Relaxed surfaces of MoO3 (P21/c)

Miller indices refer to the conventional cell with roughly a = 7.2 Å, b = 7.6 Å, c = 10.5 Å, beta = 132.0°. A slab's termination, or an adsorbate's site, needn't be the most stable one. Unless it was free, the lattice is the bulk crystal's, which may come from another functional.

A (001) slab (16 Mo and 48 O atoms), relaxed in r2SCAN with the first 32 atoms held:
64
Lattice="7.1903 0 0 0 7.6198 0 0 0 28.6483" pbc="T T F"
O 5.335 3.705 11.216
O 2.317 7.208 11.205
O 5.336 0.412 11.265
O 2.318 3.915 11.254
O 0.279 0.274 12.895
O 0.26 3.541 12.933
Mo 5.656 4.078 12.866
O 5.89 5.799 12.855
Mo 2.055 7.287 12.902
O 2.373 1.821 13.03
O 1.762 5.631 13.355
Mo 5.67 0.268 13.518
O 5.435 1.989 13.529
Mo 2.081 3.477 13.482
O 3.857 4.084 13.489
O 3.876 7.351 13.452
O 1.817 0.105 15.13
O 5.989 4.221 15.119
O 1.818 3.398 15.18
O 5.99 7.515 15.169
O 3.932 0.269 16.847
O 3.951 3.536 16.81
Mo 5.727 4.143 16.817
O 2.373 5.631 16.77
Mo 2.138 7.352 16.781
O 6.045 1.989 16.944
O 5.435 5.799 17.269
Mo 5.753 0.333 17.397
O 1.917 1.821 17.444
Mo 2.152 3.542 17.433
O 0.358 4.079 17.366
O 0.339 7.345 17.404
O 1.717 0.108 7.213
O 5.811 4.195 7.235
O 2.784 3.66 7.952
O 3.781 2.89 8.631
Mo 5.519 3.903 8.842
Mo 1.961 7.407 8.834
O 3.876 0.094 8.857
O 5.874 1.994 9.025
O 1.898 5.691 8.972
O 4.212 5.208 9.295
O 0.046 7.405 9.324
O 0.143 3.973 9.531
Mo 5.553 0.311 9.588
O 1.69 1.74 9.629
Mo 1.851 3.498 9.631
O 5.468 5.788 9.563
O 2.483 7.349 18.983
O 2.453 3.965 19.204
O 5.557 0.321 19.271
O 5.682 3.784 19.546
Mo 2.238 7.437 20.684
O 2.248 1.926 20.756
Mo 2.234 3.691 21.029
O 0.473 0.112 21.105
Mo 5.737 0.122 21.077
O 2.165 5.688 21.085
Mo 5.778 3.879 21.216
O 5.795 5.841 21.429
O 3.848 0.075 21.541
O 5.768 1.894 21.622
O 0.497 3.791 21.706
O 3.894 3.844 21.84

A (10-2) slab (16 Mo and 48 O atoms), relaxed in r2SCAN with the first 32 atoms held:
64
Lattice="7.6198 0 0 0 10.7349 0 0 0 28.1514" pbc="T T F"
Mo 7.352 2.441 11.671
Mo 4.078 7.808 11.671
O 5.631 2.594 11.85
O 5.799 7.961 11.85
O 3.398 1.055 12.534
O 0.412 6.423 12.534
O 0.105 1.018 12.567
O 3.705 6.386 12.567
O 0.269 3.717 12.935
O 3.541 9.085 12.935
O 3.536 3.703 12.974
O 0.274 9.07 12.974
O 5.799 5.053 13.742
O 5.631 10.42 13.742
Mo 0.333 5.364 13.887
Mo 3.477 10.731 13.887
Mo 4.143 4.923 14.264
Mo 7.287 10.29 14.264
O 1.989 5.234 14.409
O 1.821 10.601 14.409
O 4.084 1.217 15.177
O 7.351 1.202 15.217
O 4.079 6.57 15.217
O 7.345 6.584 15.177
O 4.221 3.864 15.617
O 7.515 3.901 15.584
O 7.208 9.232 15.617
O 3.915 9.269 15.584
O 1.989 2.326 16.301
O 1.821 7.693 16.301
Mo 0.268 2.479 16.48
Mo 3.542 7.846 16.48
O 0.499 0.197 7.54
O 3.569 10.509 7.642
O 5.843 0.029 9.01
Mo 0.319 0.262 9.197
Mo 4.1 10.631 9.222
O 1.979 0.158 9.768
O 7.405 1.96 9.844
O 3.989 1.656 9.957
O 7.347 6.751 10.098
O 4.053 8.967 10.062
O 7.557 9.395 10.15
O 3.941 4.377 10.354
O 2.067 7.76 10.991
O 1.752 2.929 11.058
Mo 3.507 2.99 11.193
Mo 0.315 7.919 11.16
Mo 4.113 1.93 16.958
Mo 7.305 7.735 16.991
O 5.867 1.99 17.094
O 5.552 7.894 17.16
O 3.679 0.542 17.798
O 0.063 6.26 18.001
O 3.567 6.687 18.09
O 0.273 8.903 18.054
O 3.631 3.264 18.194
O 0.215 2.959 18.308
O 5.641 4.761 18.384
Mo 3.519 5.023 18.93
Mo 7.301 4.657 18.955
O 1.777 4.891 19.141
O 4.051 5.146 20.51
O 7.121 4.722 20.611
